Relaxed structures from a DFT study of the fcc Cu(111) / 1 atomic plane of bcc Ta(110) / fcc Cu(111) junction

They can include metastable forms and reference structures, such as a clean host or a free molecule. Learned potentials proposed many of the starting structures, and made any amorphous part.

The stack (Cu140Ta10), relaxed in r2SCAN under constraints:
150
Lattice="8.7011 0 0 2.3078 8.8977 0 0 0 35" pbc="T T F"
Cu 2.976 0.09 6.5
Cu 7.327 0.09 6.5
Cu 0.82 1.361 6.5
Cu 5.17 1.361 6.5
Cu 3.014 2.632 6.5
Cu 7.365 2.632 6.5
Cu 5.208 3.903 6.5
Cu 9.559 3.903 6.5
Cu 3.052 5.174 6.5
Cu 7.402 5.174 6.5
Cu 5.246 6.445 6.5
Cu 9.597 6.445 6.5
Cu 3.09 7.716 6.5
Cu 7.44 7.716 6.5
Cu 1.511 0.072 8.565
Cu 5.861 0.072 8.565
Cu 3.705 1.343 8.565
Cu 8.056 1.343 8.565
Cu 1.549 2.614 8.565
Cu 5.899 2.614 8.565
Cu 3.743 3.885 8.565
Cu 8.093 3.885 8.565
Cu 1.587 5.156 8.565
Cu 5.937 5.156 8.565
Cu 3.781 6.427 8.565
Cu 8.131 6.427 8.565
Cu 5.975 7.699 8.565
Cu 10.326 7.699 8.565
Cu 0.055 0.044 10.612
Cu 4.42 0.059 10.63
Cu 2.257 1.308 10.6
Cu 6.608 1.339 10.64
Cu 4.459 2.596 10.619
Cu 8.794 2.595 10.619
Cu 2.292 3.849 10.6
Cu 6.649 3.881 10.641
Cu 4.495 5.133 10.611
Cu 8.833 5.145 10.628
Cu 2.326 6.393 10.605
Cu 6.689 6.419 10.638
Cu 4.53 7.669 10.605
Cu 8.874 7.693 10.635
Cu 0.794 1.292 12.646
Cu 2.986 2.527 12.65
Cu 3.025 5.07 12.642
Cu 3.062 7.624 12.641
Cu 7.307 0.081 12.703
Cu 5.134 1.313 12.72
Cu 7.345 2.628 12.719
Cu 5.171 3.836 12.703
Cu 9.535 3.861 12.66
Cu 7.377 5.163 12.732
Cu 5.213 6.362 12.688
Cu 9.574 6.423 12.682
Cu 7.409 7.69 12.733
Cu 5.254 8.891 12.668
Cu 1.548 2.576 14.671
Cu 1.618 5.178 14.703
Cu 3.74 6.266 14.717
Cu 3.793 8.869 14.678
Cu 5.897 0.091 14.83
Cu 3.639 1.124 14.808
Cu 8.126 1.458 14.795
Cu 5.897 2.544 14.817
Cu 3.685 3.679 14.769
Cu 8.175 4.01 14.826
Cu 5.897 5.004 14.823
Cu 8.197 6.515 14.836
Cu 5.913 7.496 14.828
Cu 10.378 7.773 14.751
Ta 1.613 1.246 17.002
Ta 1.435 3.902 17.012
Ta 9.94 6.577 17.035
Ta 4.069 7.49 17.02
Ta 7.463 0.368 17.061
Ta 4.452 2.143 17.095
Ta 7.27 3.059 17.086
Ta 4.25 4.818 17.057
Ta 7.069 5.733 17.111
Ta 6.918 8.383 17.118
Cu 0.335 0.625 19.29
Cu 2.625 2.122 19.292
Cu 9.039 3.098 19.285
Cu 2.635 4.609 19.298
Cu 9.064 5.61 19.297
Cu 4.856 5.943 19.345
Cu 2.639 7.067 19.298
Cu 9.116 8.167 19.328
Cu 4.903 8.495 19.308
Cu 4.747 0.759 19.439
Cu 6.864 1.851 19.372
Cu 4.801 3.361 19.395
Cu 6.925 4.447 19.423
Cu 6.995 7.051 19.451
Cu 7.627 0.643 21.419
Cu 1.13 1.929 21.387
Cu 7.666 3.198 21.441
Cu 3.328 3.257 21.43
Cu 1.161 4.456 21.389
Cu 3.369 5.783 21.414
Cu 9.896 6.993 21.401
Cu 3.405 8.304 21.398
Cu 3.286 0.728 21.45
Cu 5.477 1.999 21.478
Cu 5.515 4.551 21.477
Cu 7.706 5.762 21.462
Cu 5.554 7.092 21.468
Cu 7.746 8.332 21.475
Cu 1.812 0.663 23.489
Cu 6.177 0.68 23.508
Cu 8.368 1.928 23.485
Cu 4.009 1.951 23.514
Cu 1.851 3.2 23.482
Cu 6.213 3.227 23.515
Cu 4.044 4.487 23.508
Cu 8.408 4.476 23.493
Cu 1.892 5.74 23.479
Cu 6.248 5.771 23.521
Cu 4.081 7.023 23.499
Cu 8.447 7.027 23.501
Cu 6.282 8.311 23.52
Cu 10.634 8.281 23.48
Cu 0.371 0.65 25.555
Cu 4.722 0.65 25.555
Cu 2.565 1.922 25.555
Cu 6.916 1.922 25.555
Cu 4.759 3.193 25.555
Cu 9.11 3.193 25.555
Cu 2.603 4.464 25.555
Cu 6.954 4.464 25.555
Cu 4.797 5.735 25.555
Cu 9.148 5.735 25.555
Cu 2.641 7.006 25.555
Cu 6.991 7.006 25.555
Cu 4.835 8.277 25.555
Cu 9.186 8.277 25.555
Cu 3.256 0.632 27.62
Cu 7.607 0.632 27.62
Cu 1.1 1.904 27.62
Cu 5.45 1.904 27.62
Cu 3.294 3.175 27.62
Cu 7.645 3.175 27.62
Cu 5.488 4.446 27.62
Cu 9.839 4.446 27.62
Cu 3.332 5.717 27.62
Cu 7.682 5.717 27.62
Cu 5.526 6.988 27.62
Cu 9.877 6.988 27.62
Cu 3.37 8.259 27.62
Cu 7.72 8.259 27.62

The stack (Cu140Ta10), relaxed in r2SCAN under constraints:
150
Lattice="8.7011 0 0 2.3078 8.8977 0 0 0 35" pbc="T T F"
Cu 2.976 0.09 6.5
Cu 7.327 0.09 6.5
Cu 0.82 1.361 6.5
Cu 5.17 1.361 6.5
Cu 3.014 2.632 6.5
Cu 7.365 2.632 6.5
Cu 5.208 3.903 6.5
Cu 9.559 3.903 6.5
Cu 3.052 5.174 6.5
Cu 7.402 5.174 6.5
Cu 5.246 6.445 6.5
Cu 9.597 6.445 6.5
Cu 3.09 7.716 6.5
Cu 7.44 7.716 6.5
Cu 1.511 0.072 8.565
Cu 5.861 0.072 8.565
Cu 3.705 1.343 8.565
Cu 8.056 1.343 8.565
Cu 1.549 2.614 8.565
Cu 5.899 2.614 8.565
Cu 3.743 3.885 8.565
Cu 8.093 3.885 8.565
Cu 1.587 5.156 8.565
Cu 5.937 5.156 8.565
Cu 3.781 6.427 8.565
Cu 8.131 6.427 8.565
Cu 5.975 7.699 8.565
Cu 10.326 7.699 8.565
Cu 0.063 0.036 10.602
Cu 4.421 0.062 10.646
Cu 2.267 1.316 10.613
Cu 6.604 1.325 10.629
Cu 4.458 2.599 10.639
Cu 8.803 2.579 10.601
Cu 2.303 3.852 10.607
Cu 6.645 3.874 10.628
Cu 4.496 5.138 10.624
Cu 8.84 5.125 10.611
Cu 2.337 6.393 10.606
Cu 6.687 6.421 10.636
Cu 4.536 7.679 10.618
Cu 8.872 7.671 10.625
Cu 0.802 1.261 12.647
Cu 9.545 3.806 12.649
Cu 2.943 0.022 12.707
Cu 7.308 0.03 12.66
Cu 5.155 1.344 12.74
Cu 2.982 2.539 12.698
Cu 7.359 2.603 12.664
Cu 5.184 3.868 12.717
Cu 3.027 5.07 12.673
Cu 7.397 5.159 12.684
Cu 5.21 6.392 12.698
Cu 9.58 6.365 12.663
Cu 3.07 7.615 12.659
Cu 7.422 7.7 12.732
Cu 8.078 1.339 14.678
Cu 8.155 3.955 14.737
Cu 1.582 5.028 14.712
Cu 10.344 7.634 14.685
Cu 5.944 0.167 14.826
Cu 3.686 1.176 14.841
Cu 1.509 2.456 14.757
Cu 6.011 2.712 14.81
Cu 3.718 3.664 14.815
Cu 5.992 5.176 14.773
Cu 3.721 6.2 14.805
Cu 8.204 6.526 14.817
Cu 5.933 7.603 14.813
Cu 3.76 8.795 14.776
Ta 7.893 0.049 17.018
Ta 7.924 2.66 17.022
Ta 10.289 6.322 17.04
Ta 2.075 1.05 17.095
Ta 4.999 1.899 17.059
Ta 1.986 3.674 17.072
Ta 4.732 4.638 17.05
Ta 7.541 5.362 17.064
Ta 4.351 7.339 17.091
Ta 7.277 8.101 17.054
Cu 4.033 0.929 19.287
Cu 8.525 1.199 19.336
Cu 6.35 2.387 19.301
Cu 4.08 3.468 19.298
Cu 8.564 3.794 19.307
Cu 6.291 4.814 19.34
Cu 8.566 6.328 19.298
Cu 6.274 7.28 19.303
Cu 8.597 8.815 19.272
Cu 1.941 2.361 19.428
Cu 2.003 4.968 19.4
Cu 4.132 6.041 19.378
Cu 2.076 7.539 19.354
Cu 4.209 8.656 19.436
Cu 7.033 1.073 21.405
Cu 4.863 2.294 21.383
Cu 7.075 3.6 21.414
Cu 4.888 4.835 21.43
Cu 9.258 4.923 21.439
Cu 7.1 6.125 21.396
Cu 9.302 7.454 21.415
Cu 7.129 8.649 21.373
Cu 2.669 1.067 21.454
Cu 9.215 2.379 21.454
Cu 2.705 3.629 21.45
Cu 2.74 6.188 21.464
Cu 4.926 7.391 21.45
Cu 2.782 8.733 21.466
Cu 5.556 1.033 23.467
Cu 1.212 1.06 23.511
Cu 3.412 2.323 23.489
Cu 7.748 2.314 23.495
Cu 1.246 3.6 23.507
Cu 5.598 3.573 23.478
Cu 3.444 4.869 23.502
Cu 7.788 4.855 23.489
Cu 5.64 6.119 23.485
Cu 9.981 6.142 23.506
Cu 3.481 7.415 23.513
Cu 7.826 7.394 23.474
Cu 5.681 8.669 23.485
Cu 10.018 8.677 23.5
Cu 4.115 1.024 25.548
Cu 8.465 1.024 25.548
Cu 1.959 2.295 25.548
Cu 6.309 2.295 25.548
Cu 4.153 3.566 25.548
Cu 8.503 3.566 25.548
Cu 1.996 4.837 25.548
Cu 6.347 4.837 25.548
Cu 4.191 6.109 25.548
Cu 8.541 6.109 25.548
Cu 2.034 7.38 25.548
Cu 6.385 7.38 25.548
Cu 4.229 8.651 25.548
Cu 8.579 8.651 25.548
Cu 2.65 1.006 27.613
Cu 7 1.006 27.613
Cu 4.844 2.277 27.613
Cu 9.194 2.277 27.613
Cu 2.687 3.548 27.613
Cu 7.038 3.548 27.613
Cu 4.882 4.819 27.613
Cu 9.232 4.819 27.613
Cu 2.725 6.091 27.613
Cu 7.076 6.091 27.613
Cu 4.92 7.362 27.613
Cu 9.27 7.362 27.613
Cu 2.763 8.633 27.613
Cu 7.114 8.633 27.613

The stack (Cu140Ta10), relaxed in r2SCAN under constraints:
150
Lattice="8.7011 0 0 2.3078 8.8977 0 0 0 35" pbc="T T F"
Cu 2.976 0.09 6.5
Cu 7.327 0.09 6.5
Cu 0.82 1.361 6.5
Cu 5.17 1.361 6.5
Cu 3.014 2.632 6.5
Cu 7.365 2.632 6.5
Cu 5.208 3.903 6.5
Cu 9.559 3.903 6.5
Cu 3.052 5.174 6.5
Cu 7.402 5.174 6.5
Cu 5.246 6.445 6.5
Cu 9.597 6.445 6.5
Cu 3.09 7.716 6.5
Cu 7.44 7.716 6.5
Cu 1.511 0.072 8.565
Cu 5.861 0.072 8.565
Cu 3.705 1.343 8.565
Cu 8.056 1.343 8.565
Cu 1.549 2.614 8.565
Cu 5.899 2.614 8.565
Cu 3.743 3.885 8.565
Cu 8.093 3.885 8.565
Cu 1.587 5.156 8.565
Cu 5.937 5.156 8.565
Cu 3.781 6.427 8.565
Cu 8.131 6.427 8.565
Cu 5.975 7.699 8.565
Cu 10.326 7.699 8.565
Cu 0.071 0.044 10.61
Cu 4.41 0.057 10.633
Cu 2.264 1.327 10.638
Cu 6.608 1.311 10.602
Cu 4.451 2.605 10.63
Cu 8.808 2.579 10.605
Cu 2.301 3.866 10.62
Cu 6.646 3.857 10.614
Cu 8.842 5.122 10.606
Cu 4.494 5.151 10.636
Cu 2.341 6.408 10.614
Cu 6.677 6.404 10.629
Cu 4.535 7.69 10.646
Cu 8.875 7.663 10.603
Cu 9.614 8.892 12.644
Cu 2.959 0.072 12.744
Cu 0.787 1.266 12.692
Cu 5.167 1.338 12.671
Cu 7.35 2.544 12.651
Cu 2.987 2.592 12.713
Cu 9.532 3.796 12.667
Cu 5.202 3.892 12.688
Cu 3.013 5.117 12.689
Cu 7.384 5.105 12.67
Cu 9.574 6.344 12.655
Cu 5.224 6.431 12.738
Cu 3.056 7.646 12.699
Cu 7.421 7.664 12.669
Cu 5.89 0.081 14.693
Cu 8.017 1.208 14.742
Cu 8.092 3.782 14.709
Cu 8.157 6.382 14.699
Cu 3.818 1.433 14.813
Cu 1.521 2.387 14.812
Cu 5.965 2.701 14.753
Cu 3.784 3.885 14.763
Cu 1.525 4.932 14.788
Cu 6.005 5.266 14.829
Cu 3.716 6.31 14.809
Cu 10.269 7.541 14.752
Cu 6.053 7.795 14.837
Cu 3.79 8.788 14.84
Ta 5.695 1.412 17.036
Ta 2.479 3.41 17.044
Ta 8.005 5.084 17.047
Ta 7.932 7.708 17.033
Ta 2.752 0.663 17.056
Ta 8.45 2.44 17.063
Ta 5.272 4.118 17.066
Ta 2.057 6.114 17.075
Ta 5 6.865 17.054
Ta 10.828 8.715 17.078
Cu 4.043 1.209 19.302
Cu 1.756 2.257 19.282
Cu 6.236 2.591 19.321
Cu 3.975 3.633 19.347
Cu 6.239 5.135 19.298
Cu 3.943 6.087 19.297
Cu 6.277 7.629 19.271
Cu 4.015 8.625 19.274
Cu 8.306 1.142 19.412
Cu 8.37 3.742 19.401
Cu 1.797 4.823 19.359
Cu 8.446 6.316 19.366
Cu 10.573 7.443 19.419
Cu 8.501 8.879 19.357
Cu 2.537 1.091 21.373
Cu 4.748 2.404 21.421
Cu 9.078 2.418 21.441
Cu 2.558 3.63 21.423
Cu 6.93 3.725 21.443
Cu 4.773 4.929 21.396
Cu 2.595 6.184 21.441
Cu 6.974 6.256 21.418
Cu 4.801 7.449 21.366
Cu 2.648 8.757 21.442
Cu 7.013 8.773 21.411
Cu 6.888 1.178 21.455
Cu 9.112 4.978 21.459
Cu 9.156 7.527 21.466
Cu 1.083 1.119 23.482
Cu 5.42 1.114 23.496
Cu 3.267 2.371 23.475
Cu 7.62 2.4 23.504
Cu 1.115 3.665 23.497
Cu 5.459 3.656 23.49
Cu 3.31 4.917 23.481
Cu 7.654 4.943 23.505
Cu 5.497 6.195 23.472
Cu 9.854 6.211 23.509
Cu 3.351 7.465 23.478
Cu 7.69 7.478 23.5
Cu 5.534 8.73 23.464
Cu 9.894 8.756 23.508
Cu 3.98 1.095 25.546
Cu 8.33 1.095 25.546
Cu 1.823 2.366 25.546
Cu 6.174 2.366 25.546
Cu 4.018 3.637 25.546
Cu 8.368 3.637 25.546
Cu 1.861 4.908 25.546
Cu 6.212 4.908 25.546
Cu 4.055 6.179 25.546
Cu 8.406 6.179 25.546
Cu 6.25 7.45 25.546
Cu 10.6 7.45 25.546
Cu 4.093 8.721 25.546
Cu 8.444 8.721 25.546
Cu 2.514 1.077 27.611
Cu 6.865 1.077 27.611
Cu 4.709 2.348 27.611
Cu 9.059 2.348 27.611
Cu 2.552 3.619 27.611
Cu 6.903 3.619 27.611
Cu 4.746 4.89 27.611
Cu 9.097 4.89 27.611
Cu 2.59 6.161 27.611
Cu 6.941 6.161 27.611
Cu 4.784 7.432 27.611
Cu 9.135 7.432 27.611
Cu 2.628 8.703 27.611
Cu 6.979 8.703 27.611

The stack (Cu140Ta10), relaxed in r2SCAN under constraints:
150
Lattice="8.7011 0 0 2.3078 8.8977 0 0 0 35" pbc="T T F"
Cu 2.976 0.09 6.5
Cu 7.327 0.09 6.5
Cu 0.82 1.361 6.5
Cu 5.17 1.361 6.5
Cu 3.014 2.632 6.5
Cu 7.365 2.632 6.5
Cu 5.208 3.903 6.5
Cu 9.559 3.903 6.5
Cu 3.052 5.174 6.5
Cu 7.402 5.174 6.5
Cu 5.246 6.445 6.5
Cu 9.597 6.445 6.5
Cu 3.09 7.716 6.5
Cu 7.44 7.716 6.5
Cu 1.511 0.072 8.565
Cu 5.861 0.072 8.565
Cu 3.705 1.343 8.565
Cu 8.056 1.343 8.565
Cu 1.549 2.614 8.565
Cu 5.899 2.614 8.565
Cu 3.743 3.885 8.565
Cu 8.093 3.885 8.565
Cu 1.587 5.156 8.565
Cu 5.937 5.156 8.565
Cu 3.781 6.427 8.565
Cu 8.131 6.427 8.565
Cu 5.975 7.699 8.565
Cu 10.326 7.699 8.565
Cu 0.063 0.073 10.613
Cu 4.424 0.063 10.603
Cu 6.607 1.334 10.628
Cu 2.276 3.835 10.628
Cu 6.63 3.856 10.646
Cu 4.479 5.105 10.596
Cu 8.84 5.127 10.636
Cu 2.338 6.403 10.604
Cu 6.696 6.399 10.59
Cu 4.539 7.686 10.585
Cu 8.892 7.689 10.601
Cu 2.246 1.328 10.652
Cu 4.431 2.587 10.661
Cu 8.792 2.593 10.653
Cu 2.99 5.059 12.627
Cu 5.213 6.343 12.567
Cu 3.099 7.71 12.602
Cu 7.433 7.653 12.617
Cu 2.999 0.044 12.655
Cu 7.319 0.052 12.685
Cu 5.182 1.307 12.711
Cu 7.342 2.586 12.745
Cu 9.519 3.838 12.742
Cu 7.351 5.119 12.692
Cu 9.585 6.425 12.658
Cu 0.796 1.311 12.777
Cu 2.967 2.552 12.81
Cu 5.142 3.828 12.755
Cu 3.716 6.343 14.508
Cu 5.941 7.488 14.588
Cu 1.516 5.221 14.738
Cu 8.099 6.377 14.725
Cu 10.464 7.718 14.721
Cu 8.176 8.777 14.747
Cu 1.694 0.018 14.787
Cu 3.843 1.241 14.821
Cu 8.031 3.931 14.82
Cu 5.792 5.083 14.847
Cu 7.988 1.26 14.867
Cu 5.908 2.594 14.856
Cu 1.406 2.565 14.983
Cu 3.568 3.832 14.977
Ta 0.521 0.125 17.044
Ta 3.96 6.426 16.993
Ta 9.337 7.2 16.997
Ta 6.205 8.214 16.999
Ta 6.048 1.025 17.076
Ta 2.865 1.912 17.109
Ta 7.207 5.472 17.085
Ta 8.196 2.728 17.152
Ta 5.072 3.741 17.165
Ta 1.729 4.502 17.173
Cu 2.142 7.155 19.191
Cu 4.308 8.42 19.169
Cu 4.123 0.819 19.281
Cu 8.272 0.845 19.337
Cu 8.614 5.904 19.325
Cu 6.387 7.051 19.343
Cu 8.515 8.386 19.305
Cu 1.71 2.079 19.37
Cu 6.239 2.199 19.4
Cu 3.94 3.264 19.436
Cu 6.299 4.601 19.44
Cu 4.199 5.771 19.436
Cu 8.467 3.502 19.553
Cu 1.998 4.659 19.653
Cu 2.61 0.779 21.375
Cu 6.926 0.78 21.446
Cu 4.896 7.151 21.421
Cu 9.271 7.156 21.411
Cu 2.747 8.434 21.352
Cu 7.073 8.4 21.413
Cu 4.787 2.035 21.467
Cu 9.106 2.047 21.499
Cu 6.98 3.329 21.536
Cu 4.825 4.558 21.506
Cu 2.723 5.929 21.54
Cu 7.059 5.864 21.47
Cu 2.611 3.278 21.556
Cu 9.198 4.639 21.588
Cu 1.16 0.762 23.505
Cu 5.499 0.754 23.529
Cu 3.342 2.015 23.543
Cu 5.572 5.858 23.525
Cu 7.782 7.13 23.514
Cu 3.436 7.153 23.535
Cu 5.622 8.395 23.505
Cu 9.982 8.399 23.5
Cu 7.682 2.025 23.554
Cu 1.172 3.299 23.574
Cu 5.522 3.296 23.557
Cu 3.373 4.581 23.557
Cu 7.717 4.585 23.568
Cu 9.932 5.879 23.564
Cu 4.05 0.745 25.594
Cu 8.4 0.745 25.594
Cu 1.893 2.016 25.594
Cu 6.244 2.016 25.594
Cu 4.087 3.287 25.594
Cu 8.438 3.287 25.594
Cu 1.931 4.558 25.594
Cu 6.282 4.558 25.594
Cu 4.125 5.829 25.594
Cu 8.476 5.829 25.594
Cu 1.969 7.1 25.594
Cu 6.32 7.1 25.594
Cu 4.163 8.372 25.594
Cu 8.514 8.372 25.594
Cu 2.584 0.727 27.659
Cu 6.935 0.727 27.659
Cu 4.778 1.998 27.659
Cu 9.129 1.998 27.659
Cu 2.622 3.269 27.659
Cu 6.973 3.269 27.659
Cu 4.816 4.54 27.659
Cu 9.167 4.54 27.659
Cu 2.66 5.811 27.659
Cu 7.011 5.811 27.659
Cu 4.854 7.082 27.659
Cu 9.205 7.082 27.659
Cu 2.698 8.354 27.659
Cu 7.048 8.354 27.659

The stack (Cu139Ta10), relaxed in r2SCAN under constraints:
149
Lattice="8.7011 0 0 2.3078 8.8977 0 0 0 35" pbc="T T F"
Cu 2.976 0.09 6.5
Cu 7.327 0.09 6.5
Cu 0.82 1.361 6.5
Cu 5.17 1.361 6.5
Cu 3.014 2.632 6.5
Cu 7.365 2.632 6.5
Cu 5.208 3.903 6.5
Cu 9.559 3.903 6.5
Cu 3.052 5.174 6.5
Cu 7.402 5.174 6.5
Cu 5.246 6.445 6.5
Cu 9.597 6.445 6.5
Cu 3.09 7.716 6.5
Cu 7.44 7.716 6.5
Cu 1.511 0.072 8.565
Cu 5.861 0.072 8.565
Cu 3.705 1.343 8.565
Cu 8.056 1.343 8.565
Cu 1.549 2.614 8.565
Cu 5.899 2.614 8.565
Cu 3.743 3.885 8.565
Cu 8.093 3.885 8.565
Cu 1.587 5.156 8.565
Cu 5.937 5.156 8.565
Cu 3.781 6.427 8.565
Cu 8.131 6.427 8.565
Cu 5.975 7.699 8.565
Cu 10.326 7.699 8.565
Cu 0.066 0.045 10.638
Cu 4.406 0.032 10.622
Cu 2.254 1.299 10.6
Cu 6.609 1.316 10.612
Cu 4.454 2.59 10.581
Cu 8.822 2.601 10.619
Cu 2.299 3.879 10.614
Cu 6.65 3.88 10.582
Cu 8.847 5.139 10.643
Cu 4.484 5.153 10.611
Cu 2.321 6.412 10.648
Cu 6.682 6.409 10.635
Cu 4.511 7.66 10.637
Cu 8.879 7.673 10.643
Cu 5.107 1.304 12.638
Cu 2.969 2.542 12.589
Cu 7.349 2.632 12.6
Cu 5.182 3.852 12.598
Cu 7.311 0.048 12.698
Cu 0.823 1.321 12.688
Cu 9.602 3.853 12.728
Cu 3.056 5.14 12.709
Cu 7.394 5.114 12.69
Cu 5.244 6.387 12.735
Cu 7.432 7.662 12.721
Cu 5.22 8.884 12.686
Cu 9.575 6.374 12.772
Cu 3.041 7.633 12.765
Cu 8.044 1.501 14.614
Cu 5.872 2.575 14.634
Cu 3.685 3.663 14.585
Cu 5.815 0.163 14.734
Cu 3.457 1.262 14.696
Cu 8.255 3.885 14.75
Cu 5.913 4.978 14.746
Cu 1.263 0.026 14.822
Cu 8.042 6.328 14.826
Cu 5.998 7.709 14.836
Cu 1.757 5.132 14.897
Cu 3.896 6.384 14.925
Cu 10.143 7.671 14.891
Ta 1.563 2.559 16.316
Ta 4.796 1.679 16.915
Ta 8.049 0.713 16.979
Ta 6.906 3.396 16.97
Ta 3.791 4.366 16.99
Ta 8.131 7.862 17.034
Ta 4.871 8.866 17.027
Ta 9.036 5.139 17.076
Ta 5.94 6.16 17.066
Ta 2.593 6.977 17.165
Cu 9.216 3.016 18.847
Cu 2.823 1.909 18.922
Cu 0.753 0.478 19.187
Cu 4.92 0.471 19.244
Cu 7.065 1.79 19.218
Cu 5.009 3.134 19.19
Cu 2.644 4.384 19.28
Cu 7.224 4.466 19.309
Cu 7.246 6.879 19.347
Cu 9.526 8.201 19.27
Cu 4.916 5.546 19.368
Cu 5.122 8.028 19.402
Cu 9.418 5.784 19.487
Cu 2.942 6.898 19.619
Cu 1.374 1.845 21.201
Cu 3.503 0.564 21.323
Cu 7.896 0.557 21.327
Cu 5.702 1.796 21.328
Cu 3.545 3.062 21.264
Cu 7.912 3.063 21.272
Cu 1.351 4.327 21.387
Cu 5.751 4.308 21.379
Cu 5.772 6.837 21.439
Cu 7.981 8.168 21.37
Cu 3.568 5.545 21.49
Cu 7.924 5.618 21.452
Cu 10.13 6.929 21.52
Cu 3.659 8.217 21.477
Cu 6.421 0.519 23.423
Cu 2.072 0.552 23.446
Cu 4.264 1.787 23.412
Cu 8.627 1.795 23.391
Cu 2.108 3.049 23.399
Cu 6.467 3.039 23.42
Cu 8.631 4.31 23.449
Cu 6.512 8.155 23.43
Cu 4.298 4.294 23.458
Cu 2.117 5.58 23.484
Cu 6.47 5.582 23.474
Cu 4.318 6.868 23.476
Cu 8.654 6.878 23.479
Cu 2.174 8.172 23.481
Cu 0.611 0.492 25.501
Cu 4.961 0.492 25.501
Cu 2.805 1.763 25.501
Cu 7.155 1.763 25.501
Cu 4.999 3.034 25.501
Cu 9.35 3.034 25.501
Cu 2.843 4.306 25.501
Cu 7.193 4.306 25.501
Cu 5.037 5.577 25.501
Cu 9.388 5.577 25.501
Cu 2.881 6.848 25.501
Cu 7.231 6.848 25.501
Cu 5.075 8.119 25.501
Cu 9.425 8.119 25.501
Cu 3.496 0.474 27.566
Cu 7.846 0.474 27.566
Cu 1.34 1.745 27.566
Cu 5.69 1.745 27.566
Cu 3.534 3.016 27.566
Cu 7.884 3.016 27.566
Cu 1.377 4.288 27.566
Cu 5.728 4.288 27.566
Cu 3.572 5.559 27.566
Cu 7.922 5.559 27.566
Cu 5.766 6.83 27.566
Cu 10.116 6.83 27.566
Cu 3.609 8.101 27.566
Cu 7.96 8.101 27.566

The stack (Cu138Ta10), relaxed in r2SCAN under constraints:
148
Lattice="8.7011 0 0 2.3078 8.8977 0 0 0 35" pbc="T T F"
Cu 0.999 0.366 6.5
Cu 5.349 0.366 6.5
Cu 3.193 1.637 6.5
Cu 7.543 1.637 6.5
Cu 1.036 2.908 6.5
Cu 5.387 2.908 6.5
Cu 3.231 4.179 6.5
Cu 7.581 4.179 6.5
Cu 5.425 5.45 6.5
Cu 9.775 5.45 6.5
Cu 3.268 6.721 6.5
Cu 7.619 6.721 6.5
Cu 5.463 7.993 6.5
Cu 9.813 7.993 6.5
Cu 3.884 0.348 8.565
Cu 8.234 0.348 8.565
Cu 1.727 1.619 8.565
Cu 6.078 1.619 8.565
Cu 3.922 2.89 8.565
Cu 8.272 2.89 8.565
Cu 1.765 4.161 8.565
Cu 6.116 4.161 8.565
Cu 3.959 5.432 8.565
Cu 8.31 5.432 8.565
Cu 1.803 6.703 8.565
Cu 6.154 6.703 8.565
Cu 3.997 7.975 8.565
Cu 8.348 7.975 8.565
Cu 2.414 0.337 10.639
Cu 8.947 1.58 10.639
Cu 2.453 2.854 10.617
Cu 6.816 2.859 10.645
Cu 4.664 4.125 10.62
Cu 9.005 4.119 10.591
Cu 2.509 5.405 10.578
Cu 6.872 5.423 10.606
Cu 4.703 6.701 10.575
Cu 9.053 6.703 10.605
Cu 2.539 7.974 10.611
Cu 6.895 7.969 10.646
Cu 6.761 0.338 10.662
Cu 4.62 1.596 10.656
Cu 3.159 4.109 12.64
Cu 9.715 5.362 12.575
Cu 5.392 5.454 12.583
Cu 3.228 6.666 12.585
Cu 3.154 1.592 12.715
Cu 0.942 2.811 12.67
Cu 5.374 2.848 12.74
Cu 7.56 4.151 12.665
Cu 7.639 6.678 12.693
Cu 5.413 7.955 12.681
Cu 9.811 7.959 12.699
Cu 0.946 0.321 12.762
Cu 5.306 0.312 12.813
Cu 7.472 1.545 12.807
Cu 6.089 4.356 14.604
Cu 3.916 5.395 14.612
Cu 1.738 6.465 14.575
Cu 1.507 4.076 14.669
Cu 6.26 6.747 14.692
Cu 3.874 7.824 14.734
Cu 3.738 0.277 14.829
Cu 1.709 1.644 14.816
Cu 7.984 2.905 14.79
Cu 3.904 2.963 14.754
Cu 8.504 7.889 14.796
Cu 8.253 0.405 15.149
Cu 5.918 1.492 15.155
Ta 8.244 5.406 16.25
Ta 2.804 4.537 16.889
Ta 4.964 6.264 16.91
Ta 1.662 0.086 17.046
Ta 9.29 2.788 16.988
Ta 6.036 3.562 16.968
Ta 10.445 7.233 16.961
Ta 7.191 8.015 16.995
Ta 3.822 1.813 17.067
Ta 7.083 0.944 17.709
Cu 9.409 4.859 18.801
Cu 7.074 5.947 18.81
Cu 4.918 4.706 19.14
Cu 2.888 6.073 19.127
Cu 2.722 3.387 19.202
Cu 7.343 3.447 19.165
Cu 5.059 7.424 19.222
Cu 9.131 7.36 19.16
Cu 2.71 0.955 19.344
Cu 5.119 2.274 19.287
Cu 2.674 8.501 19.265
Cu 0.537 1.995 19.352
Cu 7.196 8.783 19.381
Cu 10.021 6.037 21.143
Cu 1.253 3.501 21.216
Cu 3.472 4.758 21.24
Cu 7.855 4.804 21.151
Cu 5.68 6.029 21.194
Cu 3.467 2.241 21.316
Cu 7.767 2.199 21.291
Cu 5.684 3.539 21.286
Cu 3.521 7.292 21.276
Cu 7.824 7.289 21.257
Cu 9.996 8.569 21.263
Cu 1.234 0.895 21.373
Cu 5.612 0.988 21.381
Cu 5.706 8.582 21.371
Cu 8.455 0.927 23.35
Cu 1.962 2.224 23.336
Cu 4.174 3.496 23.339
Cu 8.512 3.491 23.311
Cu 2.006 4.753 23.3
Cu 6.38 4.77 23.318
Cu 4.212 6.012 23.318
Cu 8.566 6.012 23.294
Cu 2.039 7.278 23.31
Cu 6.395 7.273 23.345
Cu 4.117 0.945 23.378
Cu 6.322 2.231 23.365
Cu 4.231 8.547 23.381
Cu 8.582 8.544 23.351
Cu 2.667 0.917 25.391
Cu 7.017 0.917 25.391
Cu 4.861 2.188 25.391
Cu 9.211 2.188 25.391
Cu 2.705 3.459 25.391
Cu 7.055 3.459 25.391
Cu 4.899 4.731 25.391
Cu 9.249 4.731 25.391
Cu 2.742 6.002 25.391
Cu 7.093 6.002 25.391
Cu 4.937 7.273 25.391
Cu 9.287 7.273 25.391
Cu 2.78 8.544 25.391
Cu 7.131 8.544 25.391
Cu 1.201 0.899 27.456
Cu 5.552 0.899 27.456
Cu 3.396 2.17 27.456
Cu 7.746 2.17 27.456
Cu 1.239 3.441 27.456
Cu 5.59 3.441 27.456
Cu 3.433 4.713 27.456
Cu 7.784 4.713 27.456
Cu 5.628 5.984 27.456
Cu 9.978 5.984 27.456
Cu 3.471 7.255 27.456
Cu 7.822 7.255 27.456
Cu 5.665 8.526 27.456
Cu 10.016 8.526 27.456
